Relaxed crystal structures

Ca2BeCrN4 (I-4), relaxed in r2SCAN:
{"group": "I-4", "cell": {"a": 5.219, "c": 7}, "sites": [["Cr", "2a", 0, 0, 0], ["Be", "2c", 0, 0.5, 0.25], ["Ca", "2b", 0, 0, 0.5], ["Ca", "2d", 0, 0.5, 0.75], ["N", "8g", 0.1464, 0.2404, 0.1321]]}

CaMgVN3 (Cc), relaxed in r2SCAN:
{"group": "Cc", "cell": {"a": 10.366, "b": 6.012, "c": 5.184, "beta": 90.1}, "sites": [["Ca", "4a", 0.175, 0.3178, 0], ["Mg", "4a", 0.8509, 0.3352, 0.0247], ["V", "4a", 0.0054, 0.1609, 0.5259], ["N", "4a", 0.1615, 0.2811, 0.4802], ["N", "4a", 0.8807, 0.3375, 0.4245], ["N", "4a", 0.988, 0.1184, 0.8752]]}

CaBeVN3 (Cc), relaxed in r2SCAN:
{"group": "Cc", "cell": {"a": 9.767, "b": 5.534, "c": 5.036, "beta": 91.45}, "sites": [["Ca", "4a", 0.175, 0.2984, 0], ["Be", "4a", 0.8448, 0.3488, 0.0255], ["V", "4a", 0.9909, 0.1659, 0.5143], ["N", "4a", 0.1676, 0.2414, 0.4913], ["N", "4a", 0.8817, 0.3798, 0.3653], ["N", "4a", 0.9525, 0.1351, 0.8681]]}

LiCaCrN3 (Cc), relaxed in r2SCAN:
{"group": "Cc", "cell": {"a": 10.202, "b": 5.776, "c": 5.172, "beta": 91.18}, "sites": [["Ca", "4a", 0.175, 0.3003, 0], ["Li", "4a", 0.8514, 0.326, 0.0249], ["Cr", "4a", 0.0013, 0.1641, 0.5207], ["N", "4a", 0.1556, 0.279, 0.4887], ["N", "4a", 0.8879, 0.3447, 0.4215], ["N", "4a", 0.9812, 0.1065, 0.8564]]}

CaBeVN3 (P21), relaxed in r2SCAN:
{"group": "P2_1", "cell": {"a": 5.395, "b": 5.025, "c": 5.774, "beta": 120.21}, "sites": [["Ca", "2a", 0.3222, 0, 0.2799], ["V", "2a", 0.9764, 0.5208, 0.3359], ["Be", "2a", 0.3388, 0.5274, 0.9917], ["N", "2a", 0.242, 0.4979, 0.2425], ["N", "2a", 0.9035, 0.8772, 0.3252], ["N", "2a", 0.3404, 0.8621, 0.9021]]}

CaBeVN3 (P21), relaxed in HSE06:
{"group": "P2_1", "cell": {"a": 5.379, "b": 5.017, "c": 5.759, "beta": 120.22}, "sites": [["Ca", "2a", 0.321, 0, 0.2796], ["V", "2a", 0.976, 0.5214, 0.3352], ["Be", "2a", 0.3378, 0.5279, 0.9904], ["N", "2a", 0.2387, 0.4988, 0.241], ["N", "2a", 0.9028, 0.8763, 0.3264], ["N", "2a", 0.339, 0.8636, 0.9006]]}

CaBeVN3 (Cc), relaxed in r2SCAN:
{"group": "Cc", "cell": {"a": 5.392, "b": 9.467, "c": 6.047, "beta": 94.86}, "sites": [["Ca", "4a", 0, 0.1014, 0], ["V", "4a", -0.009, 0.4214, 0.2115], ["Be", "4a", -0.0187, 0.7436, 0.0951], ["N", "4a", 0.5402, 0.0769, 0.0303], ["N", "4a", 0.2049, 0.2962, 0.152], ["N", "4a", 0.1838, 0.8681, 0.1467]]}

MgBeVN3 (Cc), relaxed in r2SCAN:
{"group": "Cc", "cell": {"a": 5.218, "b": 9.39, "c": 5.257, "beta": 106.38}, "sites": [["Mg", "4a", 0, 0.0913, 0], ["V", "4a", 0.0107, 0.4142, 0.0036], ["Be", "4a", 0.0068, 0.7495, -0.0019], ["N", "4a", 0.4133, 0.0856, 0.1355], ["N", "4a", 0.3569, 0.3973, 0.096], ["N", "4a", 0.3662, 0.772, 0.1362]]}

CaBeVN3 (P21/c), relaxed in r2SCAN:
{"group": "P2_1/n", "cell": {"a": 5.591, "b": 5.009, "c": 9.638, "beta": 94.53}, "sites": [["Ca", "4e", 0.3023, 0.7639, 0.0283], ["Be", "4e", 0.1627, 0.2854, 0.1704], ["V", "4e", 0.1568, 0.2351, 0.8172], ["N", "4e", 0.2402, 0.2708, -0.0032], ["N", "4e", 0.1215, 0.6113, 0.2274], ["N", "4e", 0.1142, 0.8743, 0.7944]]}
